Relaxed point defects in HgMo7N28Si14 (P-6)

Each is one defect in a periodic cell, named by the atoms that it adds and removes. Nearby atoms may have rearranged, and its site needn't be the most stable one. Unless it was free, the lattice is the bulk crystal's, which may come from another functional.

One interstitial Mo atom (Hg3Mo22N84Si42, charge +2, atomic moments summing to 3.5 μB), loosely relaxed in r2SCAN+rVV10:
151
Lattice="0 0 13.04 11.4683 6.6212 0 0 13.2425 0" pbc="T T T"
Mo 0.023 0.028 0.001
Mo 1.66 4.755 0.002
Mo 6.578 5.701 0
Mo 3.847 6.648 0
Mo 1.116 7.59 0.004
Mo 8.763 7.595 0.001
Mo 6.035 8.538 0.001
Mo 3.299 9.483 -0.001
Mo 10.95 9.483 0.012
Mo 0.57 10.429 0.001
Mo 8.217 10.429 0.004
Mo 10.399 12.323 0.007
Mo 7.668 13.267 0.012
Mo 9.853 15.159 0.003
Mo 7.125 16.108 0.001
Mo 9.31 17.998 0.001
N 2.756 3.494 1.246
N 7.672 4.442 1.248
N 4.939 5.385 1.245
N 9.857 6.334 1.248
N 7.125 7.278 1.247
N 4.393 8.225 1.244
N 6.577 10.117 1.248
N 3.847 11.074 1.232
N 1.125 12.017 1.234
N 3.299 13.893 1.21
N 5.486 15.789 1.245
N 10.402 16.737 1.249
N 0.588 1.586 1.268
N 0.026 4.439 1.256
N 2.21 6.332 1.25
N 1.664 9.172 1.253
N 9.31 9.167 1.256
N 8.759 12.004 1.257
N 6.007 12.95 1.269
N 10.945 13.9 1.253
N 8.214 14.847 1.254
Si 3.845 11.031 2.934
Si 1.095 11.984 2.935
Si 3.315 13.943 2.889
Si 0.56 1.619 2.998
Si 2.752 3.507 2.979
Si 0.021 4.444 2.993
Si 7.671 4.442 2.984
Si 4.94 5.383 2.978
Si 2.205 6.328 2.986
Si 9.849 6.333 2.981
Si 7.128 7.277 2.981
Si 4.392 8.215 2.972
Si 1.652 9.148 2.983
Si 9.307 9.171 2.993
Si 6.584 10.112 2.98
Si 8.763 12.007 2.994
Si 6.047 12.958 3
Si 10.942 13.894 2.991
Si 8.218 14.845 2.991
Si 5.496 15.8 2.978
Si 10.393 16.729 2.983
N 3.847 2.232 3.468
N 1.121 3.178 3.495
N 6.032 4.127 3.481
N 3.303 5.073 3.484
N 0.571 6.016 3.487
N 8.218 6.017 3.484
N 5.486 6.961 3.477
N 2.757 7.907 3.487
N 10.405 7.903 3.496
N 0.021 8.854 3.489
N 7.668 8.853 3.487
N 4.935 9.801 3.473
N 2.208 10.749 3.478
N 9.853 10.744 3.489
N 7.115 11.689 3.497
N 4.341 12.642 3.536
N 1.702 13.561 3.53
N 9.304 13.583 3.488
N 6.572 14.531 3.494
N 8.76 16.423 3.485
N 10.95 18.313 3.479
Mo 2.853 12.646 5.401
Hg 4.699 7.75 6.534
Hg 4.119 10.592 6.696
Hg 0.607 12.242 6.92
N 3.848 2.237 9.55
N 10.955 18.319 9.534
N 1.116 3.18 9.56
N 6.034 4.128 9.558
N 3.303 5.075 9.557
N 0.571 6.017 9.564
N 8.219 6.018 9.558
N 5.487 6.965 9.564
N 2.757 7.912 9.559
N 10.403 7.908 9.555
N 0.026 8.856 9.557
N 7.67 8.855 9.559
N 4.938 9.804 9.55
N 2.209 10.749 9.559
N 9.855 10.748 9.565
N 7.124 11.693 9.558
N 4.395 12.639 9.554
N 1.661 13.584 9.559
N 9.309 13.585 9.564
N 6.579 14.531 9.559
N 8.764 16.423 9.56
Si 2.755 3.498 10.049
Si 3.307 13.907 10.048
Si 5.489 15.794 10.048
Si 0.569 1.612 10.061
Si 0.024 4.443 10.058
Si 7.67 4.441 10.056
Si 4.94 5.383 10.058
Si 2.208 6.33 10.056
Si 9.849 6.341 10.061
Si 7.128 7.28 10.059
Si 4.392 8.221 10.066
Si 1.66 9.165 10.062
Si 9.309 9.175 10.056
Si 6.587 10.119 10.059
Si 3.85 11.069 10.068
Si 1.125 12.01 10.081
Si 8.764 12.01 10.058
Si 6.038 12.957 10.054
Si 10.946 13.896 10.057
Si 8.217 14.844 10.057
Si 10.398 16.729 10.056
N 0.569 1.605 11.796
N 2.754 3.498 11.788
N 0.022 4.439 11.799
N 7.673 4.442 11.793
N 4.939 5.387 11.793
N 2.209 6.333 11.794
N 9.86 6.33 11.792
N 7.126 7.278 11.794
N 4.394 8.228 11.795
N 1.662 9.169 11.795
N 9.314 9.17 11.796
N 6.577 10.117 11.793
N 3.85 11.058 11.791
N 1.11 12.006 11.796
N 8.76 12.009 11.799
N 6.035 12.954 11.793
N 3.301 13.902 11.78
N 10.946 13.899 11.797
N 8.215 14.842 11.797
N 5.489 15.791 11.787
N 10.405 16.742 11.79
Mo 2.208 1.924 13.031
Mo 4.395 3.808 13.037
Mo 5.489 11.379 13.039
Mo 2.756 12.321 13.02
Mo 4.943 14.217 13.03

One interstitial Mo atom (Hg3Mo22N84Si42, charge +1, atomic moments summing to 0.9 μB), loosely relaxed in r2SCAN+rVV10:
151
Lattice="0 0 13.04 11.4683 6.6212 0 0 13.2425 0" pbc="T T T"
Mo 0.028 0.037 0.006
Mo 4.394 3.814 0.003
Mo 1.665 4.765 0.004
Mo 6.582 5.711 0.004
Mo 3.851 6.652 0.004
Mo 1.116 7.601 0.009
Mo 8.767 7.601 0.003
Mo 6.034 8.547 0.004
Mo 3.304 9.495 0.008
Mo 10.948 9.492 0.006
Mo 0.574 10.436 0.009
Mo 8.221 10.441 0.003
Mo 5.491 11.383 0.005
Mo 2.754 12.33 0.003
Mo 10.405 12.328 0.006
Mo 7.669 13.276 0.008
Mo 9.859 15.17 0.005
Mo 7.129 16.112 0.004
Mo 9.309 18.006 0.004
N 4.942 5.39 1.249
N 7.128 7.288 1.249
N 4.394 8.229 1.248
N 6.584 10.123 1.25
N 3.307 13.909 1.235
N 0.58 1.608 1.257
N 2.756 3.5 1.252
N 0.028 4.447 1.254
N 7.673 4.449 1.252
N 2.212 6.339 1.254
N 9.857 6.343 1.25
N 1.668 9.182 1.26
N 9.311 9.178 1.253
N 3.852 11.072 1.254
N 1.117 12.018 1.255
N 8.764 12.016 1.254
N 6.024 12.96 1.259
N 10.946 13.906 1.255
N 8.22 14.852 1.253
N 5.489 15.798 1.251
N 10.403 16.745 1.252
Si 3.315 13.944 2.945
Si 0.562 1.629 2.986
Si 2.755 3.51 2.987
Si 7.673 4.449 2.988
Si 0.024 4.452 2.99
Si 4.943 5.389 2.982
Si 2.209 6.334 2.99
Si 9.846 6.345 2.983
Si 7.128 7.285 2.983
Si 4.396 8.221 2.977
Si 1.653 9.152 2.987
Si 9.31 9.179 2.99
Si 6.591 10.119 2.982
Si 3.87 11.042 2.981
Si 1.083 12.01 2.984
Si 8.766 12.014 2.99
Si 6.051 12.966 2.99
Si 10.944 13.902 2.992
Si 8.22 14.853 2.99
Si 5.496 15.803 2.986
Si 10.394 16.738 2.984
N 3.853 2.251 3.487
N 1.118 3.193 3.49
N 6.036 4.134 3.485
N 3.305 5.079 3.487
N 0.572 6.025 3.487
N 8.215 6.026 3.486
N 5.489 6.965 3.474
N 2.758 7.91 3.49
N 10.402 7.917 3.489
N 0.02 8.858 3.493
N 7.674 8.86 3.486
N 4.956 9.79 3.477
N 2.206 10.743 3.466
N 9.856 10.754 3.486
N 7.126 11.697 3.489
N 4.388 12.658 3.48
N 1.676 13.604 3.473
N 9.308 13.59 3.487
N 6.582 14.54 3.491
N 8.761 16.429 3.486
N 10.925 18.319 3.48
Mo 2.724 12.275 5.132
Hg 4.571 7.508 6.539
Hg 4.054 10.456 6.62
Hg 0.577 11.893 6.723
N 3.85 2.241 9.559
N 1.119 3.187 9.562
N 6.035 4.133 9.563
N 3.305 5.08 9.563
N 0.574 6.025 9.565
N 8.22 6.024 9.562
N 5.489 6.97 9.576
N 2.758 7.918 9.568
N 10.404 7.915 9.56
N 0.028 8.864 9.563
N 7.672 8.862 9.562
N 4.94 9.808 9.562
N 2.211 10.754 9.573
N 9.857 10.754 9.564
N 7.127 11.699 9.562
N 4.396 12.644 9.562
N 1.665 13.59 9.563
N 9.312 13.592 9.565
N 6.581 14.537 9.563
N 8.766 16.43 9.564
N 10.953 18.321 9.555
Si 0.573 1.613 10.06
Si 2.757 3.503 10.057
Si 0.027 4.448 10.059
Si 7.673 4.448 10.061
Si 4.942 5.39 10.065
Si 2.21 6.338 10.062
Si 9.854 6.344 10.064
Si 7.13 7.286 10.064
Si 4.395 8.229 10.072
Si 1.663 9.175 10.07
Si 9.312 9.179 10.057
Si 6.586 10.125 10.062
Si 3.85 11.073 10.072
Si 1.124 12.018 10.078
Si 8.766 12.016 10.059
Si 6.037 12.962 10.059
Si 3.306 13.909 10.059
Si 10.949 13.905 10.06
Si 8.219 14.852 10.06
Si 5.49 15.799 10.057
Si 10.401 16.739 10.066
N 0.573 1.612 11.796
N 2.756 3.503 11.794
N 0.028 4.447 11.797
N 7.673 4.448 11.797
N 4.943 5.391 11.799
N 2.211 6.342 11.799
N 9.862 6.338 11.796
N 7.129 7.288 11.798
N 4.394 8.234 11.802
N 1.666 9.177 11.803
N 9.312 9.178 11.795
N 6.58 10.123 11.796
N 3.851 11.07 11.801
N 1.116 12.014 11.803
N 8.765 12.018 11.797
N 6.034 12.96 11.796
N 3.305 13.905 11.792
N 10.95 13.907 11.798
N 8.221 14.851 11.798
N 5.491 15.8 11.794
N 10.407 16.749 11.798
Mo 2.214 1.926 13.038
Mo 4.945 14.226 13.038

One interstitial Si atom (Hg3Mo21N84Si43, charge +2), loosely relaxed in r2SCAN+rVV10:
151
Lattice="0 0 13.04 11.4683 6.6212 0 0 13.2425 0" pbc="T T T"
Mo 2.17 1.917 0.001
Mo 4.355 3.807 0
Mo 1.624 4.751 0.003
Mo 6.539 5.696 0.002
Mo 3.807 6.641 0.003
Mo 11.453 6.644 -0.001
Mo 1.077 7.589 0.004
Mo 8.722 7.588 0.001
Mo 5.993 8.536 0
Mo 3.263 9.482 0.006
Mo 10.909 9.481 0.002
Mo 0.529 10.43 -0.001
Mo 8.178 10.427 0.003
Mo 5.448 11.372 0.001
Mo 10.359 12.32 0.004
Mo 7.628 13.265 0.013
Mo 9.81 15.155 0.004
Mo 7.085 16.104 0.002
Mo 9.269 17.994 0.002
N 7.631 4.437 1.249
N 4.9 5.383 1.25
N 9.816 6.328 1.248
N 7.082 7.275 1.248
N 4.355 8.222 1.248
N 1.624 9.17 1.25
N 9.269 9.166 1.25
N 6.536 10.113 1.248
N 1.082 12.005 1.245
N 3.276 13.88 1.244
N 5.446 15.785 1.248
N 10.362 16.732 1.249
N 0.535 1.596 1.252
N 2.719 3.491 1.252
N 2.17 6.33 1.252
N 3.815 11.083 1.255
N 11.453 11.059 1.251
N 8.719 12.002 1.255
N 5.963 12.945 1.266
N 10.906 13.896 1.253
N 8.172 14.842 1.256
Si 3.226 13.943 2.94
Si 0.52 1.607 2.987
Si 2.709 3.503 2.987
Si 7.633 4.438 2.986
Si 4.902 5.379 2.984
Si 2.165 6.325 2.985
Si 9.813 6.328 2.985
Si 7.088 7.27 2.984
Si 4.354 8.204 2.973
Si 1.612 9.155 2.979
Si 9.27 9.164 2.987
Si 6.549 10.103 2.974
Si 3.792 11.017 2.956
Si 11.452 11.059 2.989
Si 1.065 12.002 2.972
Si 8.735 12.002 2.988
Si 6.037 12.96 2.975
Si 10.907 13.894 2.99
Si 8.187 14.847 2.989
Si 5.452 15.797 2.977
Si 10.359 16.733 2.986
N 3.81 2.23 3.483
N 1.078 3.175 3.486
N 5.993 4.12 3.484
N 3.263 5.071 3.49
N 0.531 6.013 3.487
N 8.177 6.013 3.482
N 5.446 6.958 3.489
N 2.716 7.906 3.487
N 10.359 7.903 3.484
N 7.628 8.85 3.486
N 4.899 9.793 3.488
N 2.169 10.741 3.491
N 9.815 10.74 3.487
N 7.083 11.684 3.496
N 1.628 13.577 3.485
N 9.267 13.578 3.492
N 6.538 14.527 3.498
N 11.452 15.472 3.487
N 8.723 16.42 3.486
N 10.909 18.309 3.481
N 4.343 12.639 3.617
Si 4.03 12.912 5.595
Hg 3.912 10.461 6.3
Hg 3.875 7.67 6.647
Hg 6.341 12.717 6.713
N 7.08 11.697 9.54
N 4.357 12.634 9.55
N 3.808 2.23 9.554
N 1.077 3.177 9.561
N 5.991 4.123 9.559
N 3.261 5.071 9.557
N 0.531 6.014 9.563
N 8.176 6.013 9.561
N 5.443 6.962 9.557
N 2.716 7.905 9.564
N 10.361 7.906 9.563
N 7.629 8.853 9.557
N 4.897 9.798 9.55
N 2.173 10.741 9.55
N 9.812 10.745 9.564
N 1.624 13.58 9.556
N 9.267 13.581 9.559
N 6.537 14.521 9.552
N 11.454 15.472 9.562
N 8.721 16.416 9.564
N 10.907 18.309 9.56
Si 0.53 1.601 10.053
Si 2.713 3.492 10.052
Si 7.631 4.438 10.056
Si 4.899 5.38 10.059
Si 2.166 6.324 10.065
Si 9.815 6.329 10.054
Si 7.088 7.273 10.056
Si 4.354 8.218 10.073
Si 1.618 9.167 10.063
Si 9.271 9.166 10.057
Si 6.541 10.107 10.057
Si 3.804 11.058 10.065
Si 11.453 11.058 10.057
Si 1.073 12.006 10.051
Si 8.731 12.007 10.063
Si 5.989 12.956 10.08
Si 3.257 13.902 10.053
Si 10.908 13.897 10.058
Si 8.18 14.844 10.062
Si 5.444 15.792 10.053
Si 10.36 16.734 10.057
N 0.535 1.6 11.794
N 2.716 3.491 11.792
N 7.631 4.436 11.795
N 4.9 5.384 11.794
N 2.17 6.33 11.799
N 9.816 6.328 11.794
N 7.082 7.275 11.793
N 4.352 8.223 11.8
N 1.627 9.167 11.798
N 9.269 9.167 11.796
N 6.538 10.119 11.79
N 3.809 11.058 11.795
N 11.453 11.06 11.797
N 1.08 12.003 11.789
N 8.714 12.007 11.797
N 5.994 12.948 11.803
N 3.264 13.896 11.789
N 10.906 13.896 11.797
N 8.172 14.836 11.798
N 5.449 15.785 11.79
N 10.361 16.731 11.796
Mo 2.715 12.32 13.033
Mo 4.901 14.214 13.038

One interstitial Si atom (Hg3Mo21N84Si43, charge +4), loosely relaxed in r2SCAN+rVV10:
151
Lattice="0 0 13.04 11.4683 6.6212 0 0 13.2425 0" pbc="T T T"
Mo 4.389 3.787 0
Mo 6.557 5.673 -0.001
Mo 0.544 10.407 -0.001
Mo 10.365 12.314 -0.001
Mo 7.649 13.244 -0.001
Mo 9.833 15.135 0.002
Mo 7.102 16.079 0.002
Mo 9.284 17.972 0.002
Mo 11.462 19.844 0.003
N 2.188 6.308 1.248
N 7.102 7.252 1.24
N 4.375 8.198 1.237
N 1.639 9.147 1.238
N 9.278 9.147 1.245
N 6.553 10.092 1.237
N 3.824 11.032 1.239
N 1.096 11.986 1.248
N 6.01 12.927 1.238
N 3.284 13.869 1.245
N 8.196 14.82 1.247
N 10.376 16.712 1.248
N 7.646 17.655 1.249
N 4.912 5.357 1.251
N 9.832 6.312 1.251
N 8.746 11.978 1.251
N 10.932 13.869 1.253
N 5.455 15.765 1.252
N 0.537 1.553 1.375
N 2.749 3.468 1.372
N 11.46 11.049 1.373
Si 1.091 3.143 1.639
Si 4.959 5.383 2.99
Si 2.199 6.336 2.994
Si 9.797 6.272 2.989
Si 7.101 7.255 2.98
Si 4.378 8.207 2.977
Si 1.642 9.145 2.978
Si 9.249 9.144 2.99
Si 6.542 10.09 2.977
Si 3.829 11.025 2.98
Si 1.095 11.933 2.987
Si 8.699 12.005 2.991
Si 6.008 12.924 2.978
Si 3.302 13.845 2.99
Si 10.913 13.92 2.992
Si 8.2 14.824 2.987
Si 5.509 15.755 2.991
Si 10.371 16.714 2.988
Si 7.648 17.65 2.99
Si 0.49 1.416 3.234
Si 2.902 3.497 3.203
Si 11.358 11.167 3.201
N 1.094 3.151 3.425
N 6.007 4.096 3.484
N 3.307 5.088 3.54
N 8.176 5.985 3.48
N 5.471 6.95 3.468
N 2.738 7.891 3.461
N 10.316 7.867 3.535
N 0.006 8.848 3.479
N 7.635 8.831 3.469
N 4.916 9.774 3.47
N 2.194 10.707 3.475
N 9.777 10.723 3.549
N 7.085 11.663 3.467
N 4.376 12.601 3.47
N 1.673 13.506 3.534
N 9.291 13.559 3.474
N 6.568 14.493 3.471
N 3.868 15.411 3.55
N 8.74 16.396 3.482
N 10.922 18.292 3.479
N 0.558 6.046 3.551
Hg 0.108 0.319 6.545
Hg 3.835 6.719 6.537
Hg 7.664 13.213 6.53
N 0.547 5.994 9.549
N 9.829 10.722 9.548
N 4.378 12.607 9.549
N 3.828 15.449 9.548
N 1.093 3.153 9.553
N 6.01 4.1 9.562
N 3.28 5.045 9.557
N 8.195 5.99 9.566
N 5.462 6.934 9.572
N 2.732 7.892 9.56
N 10.375 7.881 9.557
N 0.001 8.83 9.567
N 7.64 8.825 9.55
N 4.916 9.773 9.559
N 2.184 10.724 9.564
N 7.104 11.665 9.572
N 1.641 13.556 9.557
N 9.287 13.56 9.571
N 6.555 14.507 9.573
N 8.739 16.396 9.565
N 10.924 18.288 9.564
Si 0.546 1.574 10.019
Si 2.737 3.468 10.015
Si 4.921 5.359 10.04
Si 2.188 6.315 10.001
Si 9.829 6.301 10.042
Si 7.101 7.249 10.042
Si 4.373 8.201 10.042
Si 1.637 9.149 10.043
Si 9.275 9.144 10
Si 6.552 10.089 10.039
Si 3.826 11.033 10.037
Si 11.466 11.04 10.014
Si 1.092 11.978 10.042
Si 8.739 11.986 10.039
Si 6.012 12.927 10.042
Si 3.288 13.867 9.999
Si 10.922 13.878 10.039
Si 8.194 14.823 10.049
Si 5.467 15.768 10.039
Si 10.375 16.71 10.046
Si 7.649 17.655 10.045
N 0.541 1.56 11.776
N 2.748 3.47 11.774
N 4.92 5.35 11.795
N 2.194 6.331 11.762
N 9.839 6.302 11.794
N 7.101 7.247 11.791
N 4.374 8.197 11.789
N 1.636 9.149 11.792
N 9.257 9.139 11.76
N 6.554 10.091 11.787
N 3.823 11.033 11.786
N 11.46 11.05 11.774
N 1.085 11.984 11.794
N 8.748 11.99 11.794
N 6.014 12.929 11.791
N 3.299 13.851 11.759
N 10.92 13.87 11.794
N 8.196 14.822 11.798
N 5.462 15.775 11.794
N 10.375 16.711 11.796
N 7.648 17.654 11.796
Mo 2.235 1.833 12.966
Mo 1.666 4.797 12.969
Mo 3.828 6.629 13.036
Mo 1.097 7.577 13.037
Mo 8.729 7.564 13.035
Mo 6.01 8.515 13.032
Mo 10.849 9.446 12.968
Mo 3.281 9.457 13.032
Mo 8.183 10.407 13.034
Mo 5.461 11.35 13.031
Mo 2.74 12.287 13.034
Mo 4.925 14.181 13.035

One interstitial Si atom (Hg3Mo21N84Si43, charge -2), loosely relaxed in r2SCAN+rVV10:
151
Lattice="0 0 13.04 11.4683 6.6212 0 0 13.2425 0" pbc="T T T"
Mo 0.004 0.014 0.005
Mo 2.191 1.911 0.007
Mo 4.377 3.8 0.006
Mo 1.642 4.748 0.006
Mo 6.577 5.668 0.021
Mo 3.83 6.64 0.003
Mo 1.1 7.583 0.005
Mo 8.742 7.584 0.006
Mo 6.013 8.526 0.003
Mo 3.283 9.473 0.004
Mo 10.929 9.474 0.006
Mo 0.546 10.424 0.002
Mo 8.197 10.422 0.005
Mo 5.468 11.367 0.003
Mo 2.738 12.313 0.005
Mo 10.381 12.316 0.005
Mo 7.652 13.263 0
Mo 4.92 14.206 0.005
Mo 9.833 15.153 0.002
Mo 7.116 16.128 0.022
Mo 9.26 17.981 0.02
N 6.013 12.942 1.25
N 5.459 15.781 1.25
N 0.553 1.593 1.255
N 2.733 3.487 1.255
N 0.004 4.432 1.254
N 7.653 4.431 1.311
N 4.913 5.377 1.253
N 2.191 6.323 1.254
N 9.838 6.328 1.251
N 7.107 7.273 1.256
N 4.374 8.215 1.252
N 1.644 9.162 1.251
N 9.291 9.163 1.255
N 6.559 10.105 1.253
N 3.829 11.051 1.252
N 1.1 11.997 1.25
N 8.743 11.998 1.252
N 3.281 13.889 1.254
N 10.932 13.89 1.252
N 8.201 14.834 1.253
N 10.384 16.722 1.253
Si 0.551 1.592 2.985
Si 2.734 3.485 2.984
Si 0.005 4.43 2.986
Si 7.652 4.427 3.046
Si 4.92 5.376 2.98
Si 2.19 6.321 2.985
Si 9.835 6.324 2.973
Si 7.106 7.267 2.986
Si 4.377 8.211 2.982
Si 1.645 9.157 2.981
Si 9.289 9.159 2.987
Si 6.561 10.105 2.984
Si 3.83 11.05 2.982
Si 1.098 11.996 2.979
Si 8.744 11.997 2.985
Si 6.014 12.944 2.981
Si 3.281 13.887 2.983
Si 10.929 13.888 2.982
Si 8.2 14.833 2.985
Si 5.463 15.781 2.973
Si 10.381 16.72 2.978
N 3.823 2.22 3.482
N 1.096 3.168 3.49
N 5.994 4.109 3.475
N 3.279 5.06 3.487
N 0.553 6.005 3.487
N 8.207 6.02 3.482
N 5.466 6.953 3.48
N 2.737 7.898 3.485
N 10.384 7.899 3.488
N 0.011 8.841 3.487
N 7.651 8.847 3.488
N 4.921 9.79 3.484
N 2.191 10.735 3.484
N 9.836 10.735 3.487
N 7.104 11.682 3.481
N 4.374 12.626 3.485
N 1.643 13.571 3.487
N 9.295 13.568 3.473
N 6.554 14.52 3.467
N 8.757 16.397 3.488
N 10.93 18.301 3.476
Hg 4.899 3.606 6.502
Hg 9.707 5.652 6.463
Hg 7.847 14.592 6.507
Si 7.302 4.708 6.567
Si 7.616 4.462 8.827
N 5.988 4.108 9.522
N 8.211 6.024 9.52
N 8.746 16.413 9.482
N 3.832 2.224 9.582
N 1.097 3.17 9.564
N 3.285 5.065 9.576
N 0.551 6.011 9.565
N 5.468 6.952 9.573
N 2.734 7.903 9.566
N 10.381 7.895 9.577
N 7.649 8.842 9.574
N -0.001 8.854 9.573
N 4.919 9.791 9.566
N 2.188 10.739 9.565
N 9.833 10.739 9.565
N 7.103 11.684 9.568
N 4.374 12.63 9.566
N 1.644 13.575 9.565
N 9.286 13.583 9.587
N 6.554 14.528 9.578
N 10.925 18.306 9.572
Si 0.547 1.591 10.065
Si 2.741 3.488 10.063
Si 0.004 4.433 10.061
Si 4.953 5.364 10.064
Si 2.194 6.322 10.063
Si 9.805 6.302 10.073
Si 7.118 7.231 10.058
Si 4.38 8.207 10.061
Si 1.634 9.162 10.064
Si 9.286 9.156 10.061
Si 6.562 10.102 10.062
Si 3.828 11.052 10.062
Si 1.089 11.998 10.064
Si 8.742 12.009 10.061
Si 6.017 12.954 10.06
Si 3.284 13.894 10.065
Si 10.922 13.899 10.062
Si 8.194 14.888 10.051
Si 5.49 15.809 10.076
Si 10.331 16.739 10.056
N 0.554 1.594 11.798
N 2.733 3.487 11.799
N 0.005 4.431 11.797
N 4.93 5.369 11.798
N 2.19 6.323 11.797
N 9.825 6.319 11.803
N 7.114 7.255 11.796
N 4.375 8.214 11.796
N 1.644 9.162 11.797
N 9.291 9.164 11.799
N 6.559 10.106 11.797
N 3.828 11.051 11.796
N 1.098 11.998 11.797
N 8.744 11.997 11.797
N 6.012 12.946 11.796
N 3.28 13.889 11.798
N 10.932 13.89 11.799
N 8.199 14.858 11.792
N 5.471 15.792 11.805
N 10.363 16.728 11.792
N 7.652 4.433 11.899

One interstitial Si atom (Hg3Mo21N84Si43, charge +1, atomic moments summing to 0.4 μB), loosely relaxed in r2SCAN+rVV10:
151
Lattice="0 0 13.04 11.4683 6.6212 0 0 13.2425 0" pbc="T T T"
Mo 2.159 1.912 0.003
Mo 4.344 3.803 0.001
Mo 1.612 4.745 0.004
Mo 6.529 5.691 0.002
Mo 3.795 6.641 0.004
Mo 11.442 6.638 0.001
Mo 1.07 7.586 0.005
Mo 8.713 7.586 0.002
Mo 5.985 8.53 0.003
Mo 3.252 9.478 0.009
Mo 10.899 9.477 0.002
Mo 0.519 10.424 0.003
Mo 8.168 10.422 0.001
Mo 5.437 11.368 0.002
Mo 2.704 12.316 0
Mo 10.35 12.316 0.003
Mo 7.621 13.261 0.005
Mo 4.891 14.209 -0.001
Mo 9.806 15.15 0.003
Mo 7.075 16.098 0.001
Mo 9.262 17.99 0.002
N 0.521 1.594 1.25
N 7.622 4.431 1.249
N 9.805 6.325 1.25
N 4.346 8.217 1.25
N 6.527 10.107 1.247
N 1.069 11.998 1.249
N 5.436 15.784 1.245
N 2.708 3.487 1.252
N 4.889 5.38 1.25
N 2.16 6.324 1.252
N 7.074 7.269 1.25
N 1.614 9.165 1.253
N 9.259 9.162 1.25
N 3.805 11.074 1.26
N 11.443 11.054 1.251
N 8.712 11.998 1.25
N 5.965 12.943 1.255
N 3.262 13.88 1.253
N 10.899 13.891 1.252
N 8.167 14.838 1.25
N 10.352 16.728 1.251
Si 0.511 1.599 2.985
Si 2.701 3.494 2.987
Si 7.622 4.432 2.985
Si 4.89 5.375 2.984
Si 2.156 6.321 2.985
Si 9.804 6.323 2.986
Si 7.078 7.267 2.985
Si 4.344 8.206 2.977
Si 1.607 9.157 2.984
Si 9.259 9.161 2.987
Si 6.536 10.101 2.974
Si 3.786 11.03 2.974
Si 11.443 11.053 2.988
Si 1.059 11.999 2.981
Si 8.723 11.997 2.984
Si 6.016 12.951 2.97
Si 3.221 13.92 2.968
Si 10.898 13.89 2.988
Si 8.175 14.841 2.984
Si 5.439 15.79 2.975
Si 10.351 16.728 2.987
N 3.8 2.227 3.48
N 1.067 3.171 3.484
N 5.983 4.116 3.482
N 3.253 5.066 3.488
N 0.521 6.008 3.485
N 8.166 6.007 3.483
N 5.436 6.953 3.485
N 2.706 7.901 3.484
N 10.347 7.9 3.483
N 7.618 8.845 3.485
N 4.89 9.79 3.483
N 2.159 10.738 3.49
N 9.805 10.736 3.484
N 7.076 11.679 3.475
N 1.606 13.576 3.477
N 9.259 13.575 3.482
N 6.529 14.525 3.477
N 11.443 15.467 3.486
N 8.713 16.414 3.483
N 10.897 18.304 3.482
N 4.345 12.639 3.577
Si 4.306 13.014 5.687
Hg 4.192 10.621 6.422
Hg 7.073 13.025 6.488
Hg 3.994 7.766 6.586
N 3.798 2.226 9.56
N 1.067 3.171 9.563
N 5.982 4.118 9.562
N 3.252 5.065 9.561
N 0.522 6.009 9.564
N 8.166 6.008 9.563
N 5.434 6.956 9.564
N 2.706 7.9 9.568
N 10.351 7.901 9.564
N 7.619 8.846 9.561
N 4.888 9.792 9.559
N 2.163 10.737 9.558
N 9.804 10.739 9.563
N 7.073 11.682 9.57
N 4.345 12.628 9.556
N 1.614 13.575 9.561
N 9.261 13.576 9.568
N 6.527 14.521 9.567
N 11.446 15.468 9.564
N 8.713 16.413 9.564
N 10.898 18.304 9.562
Si 0.521 1.595 10.055
Si 2.704 3.486 10.055
Si 7.621 4.432 10.058
Si 4.89 5.376 10.062
Si 2.157 6.32 10.064
Si 9.806 6.324 10.056
Si 7.078 7.269 10.059
Si 4.344 8.214 10.073
Si 1.61 9.163 10.064
Si 9.26 9.162 10.056
Si 6.533 10.106 10.063
Si 3.796 11.056 10.068
Si 11.443 11.053 10.057
Si 1.065 12.001 10.054
Si 8.716 12 10.058
Si 5.984 12.947 10.063
Si 3.25 13.894 10.055
Si 10.898 13.891 10.059
Si 8.169 14.837 10.058
Si 5.435 15.785 10.057
Si 10.351 16.729 10.057
N 0.523 1.594 11.794
N 2.706 3.487 11.794
N 7.622 4.432 11.795
N 4.889 5.381 11.796
N 2.159 6.324 11.798
N 9.805 6.325 11.794
N 7.074 7.269 11.795
N 4.344 8.219 11.802
N 1.617 9.164 11.799
N 9.259 9.162 11.794
N 6.526 10.107 11.796
N 3.799 11.054 11.799
N 11.443 11.055 11.796
N 1.069 11.998 11.792
N 8.712 12 11.796
N 5.981 12.945 11.797
N 3.253 13.891 11.793
N 10.901 13.892 11.797
N 8.167 14.836 11.796
N 5.436 15.784 11.793
N 10.352 16.727 11.795
